Relaxed crystal structures

CaScS2 (R-3m), relaxed in PBEsol:
{"group": "R-3m", "cell": {"a": 3.759, "c": 18.867}, "sites": [["Ca", "3a", 0, 0, 0], ["Sc", "3b", 0, 0, 0.5], ["S", "6c", 0, 0, 0.2436]]}

BaLa2Sc2Si2S (P4/mmm), relaxed in r2SCAN:
{"group": "P4/mmm", "cell": {"a": 4.405, "c": 11.477}, "sites": [["S", "1a", 0, 0, 0], ["Ba", "1c", 0.5, 0.5, 0], ["La", "2g", 0, 0, 0.2561], ["Si", "2h", 0.5, 0.5, 0.3318], ["Sc", "2e", 0, 0.5, 0.5]]}

SrSc2Zr2Sb2S (I4/mmm), relaxed in r2SCAN:
{"group": "I4/mmm", "cell": {"a": 4.23, "c": 21.585}, "sites": [["S", "2a", 0, 0, 0], ["Sr", "2b", 0, 0, 0.5], ["Sc", "4e", 0, 0, 0.1227], ["Sb", "4e", 0, 0, 0.351], ["Zr", "4d", 0, 0.5, 0.25]]}

BaSc2Zr2Sb2S (I4/mmm), relaxed in r2SCAN:
{"group": "I4/mmm", "cell": {"a": 4.309, "c": 21.823}, "sites": [["S", "2a", 0, 0, 0], ["Ba", "2b", 0, 0, 0.5], ["Sc", "4e", 0, 0, 0.1253], ["Sb", "4e", 0, 0, 0.3477], ["Zr", "4d", 0, 0.5, 0.25]]}

SrSc2Hf2Sb2S (I4/mmm), relaxed in r2SCAN:
{"group": "I4/mmm", "cell": {"a": 4.217, "c": 21.43}, "sites": [["S", "2a", 0, 0, 0], ["Sr", "2b", 0, 0, 0.5], ["Sc", "4e", 0, 0, 0.1251], ["Sb", "4e", 0, 0, 0.3504], ["Hf", "4d", 0, 0.5, 0.25]]}

BaSr4Sc10Zr10Sb10S5 (I4/m), relaxed in r2SCAN:
{"group": "I4/m", "cell": {"a": 9.491, "c": 21.637}, "sites": [["Ba", "2a", 0, 0, 0], ["Sr", "8h", 0.2014, 0.397, 0], ["S", "2b", 0, 0, 0.5], ["S", "8h", 0.309, 0.1019, 0], ["Sb", "4e", 0, 0, 0.1519], ["Sb", "16i", 0.1994, 0.399, 0.1491], ["Sc", "4e", 0, 0, 0.3768], ["Sc", "16i", 0.3005, 0.0999, 0.1232], ["Zr", "4d", 0, 0.5, 0.25], ["Zr", "16i", 0.0999, 0.2006, 0.2509]]}

BaSr2Sc6Zr6Sb6S3 (Immm), relaxed in r2SCAN:
{"group": "Immm", "cell": {"a": 4.237, "b": 12.802, "c": 21.682}, "sites": [["Ba", "2a", 0, 0, 0], ["Sr", "4g", 0, 0.3362, 0], ["S", "2c", 0.5, 0.5, 0], ["S", "4h", 0, 0.3236, 0.5], ["Sb", "4i", 0, 0, 0.1523], ["Sb", "8l", 0, 0.3324, 0.149], ["Sc", "4i", 0, 0, 0.3765], ["Sc", "8l", 0, 0.3335, 0.3767], ["Zr", "4j", 0.5, 0, 0.2523], ["Zr", "8l", 0, 0.1673, 0.2507]]}

BaSr2Sc6Zr6Sb6S3 (Immm), relaxed in PBEsol:
{"group": "Immm", "cell": {"a": 4.184, "b": 12.588, "c": 21.461}, "sites": [["Ba", "2a", 0, 0, 0], ["Sr", "4g", 0, 0.3365, 0], ["S", "2c", 0.5, 0.5, 0], ["S", "4h", 0, 0.3237, 0.5], ["Sb", "4i", 0, 0, 0.1521], ["Sb", "8l", 0, 0.3323, 0.1488], ["Sc", "4i", 0, 0, 0.3782], ["Sc", "8l", 0, 0.3334, 0.3785], ["Zr", "4j", 0.5, 0, 0.252], ["Zr", "8l", 0, 0.1674, 0.2509]]}

BaSr2Sc6Zr6Sb6S3 (Pmmn), relaxed in r2SCAN:
{"group": "Pmmn", "origin": 2, "cell": {"a": 4.257, "b": 12.787, "c": 21.719}, "sites": [["Ba", "2a", 0.25, 0.25, 0.0669], ["Sr", "4e", 0.25, 0.5856, 0.068], ["S", "2a", 0.25, 0.25, 0.9218], ["S", "4e", 0.25, 0.5736, 0.9261], ["Sc", "2a", 0.25, 0.25, 0.8024], ["Sc", "4e", 0.25, 0.5833, 0.8042], ["Sb", "2a", 0.25, 0.25, 0.2213], ["Sb", "4e", 0.25, 0.583, 0.22], ["Zr", "2b", 0.25, 0.75, 0.3197], ["Zr", "4e", 0.25, 0.4168, 0.3201], ["Zr", "2b", 0.25, 0.75, 0.6793], ["Zr", "4e", 0.25, 0.4169, 0.6804], ["Sb", "2a", 0.25, 0.25, 0.5794], ["Sb", "4e", 0.25, 0.583, 0.5791], ["Sc", "2a", 0.25, 0.25, 0.4443], ["Sc", "4e", 0.25, 0.5835, 0.444]]}

BaSr2Sc6Zr6Sb6S3 (Pmmn), relaxed in r2SCAN:
{"group": "Pmmn", "origin": 2, "cell": {"a": 4.215, "b": 12.678, "c": 21.99}, "sites": [["Ba", "2a", 0.25, 0.25, 0.0662], ["Sr", "4e", 0.25, 0.5859, 0.068], ["S", "2a", 0.25, 0.25, 0.9226], ["S", "4e", 0.25, 0.5736, 0.9265], ["Sc", "2a", 0.25, 0.25, 0.8044], ["Sc", "4e", 0.25, 0.5826, 0.806], ["Sb", "2a", 0.25, 0.25, 0.2194], ["Sb", "4e", 0.25, 0.5833, 0.2187], ["Zr", "2b", 0.25, 0.75, 0.3201], ["Zr", "4e", 0.25, 0.4168, 0.3202], ["Zr", "2b", 0.25, 0.75, 0.6794], ["Zr", "4e", 0.25, 0.417, 0.6799], ["Sb", "2a", 0.25, 0.25, 0.422], ["Sb", "4e", 0.25, 0.5834, 0.4218], ["Sc", "2a", 0.25, 0.25, 0.5557], ["Sc", "4e", 0.25, 0.5832, 0.5555]]}
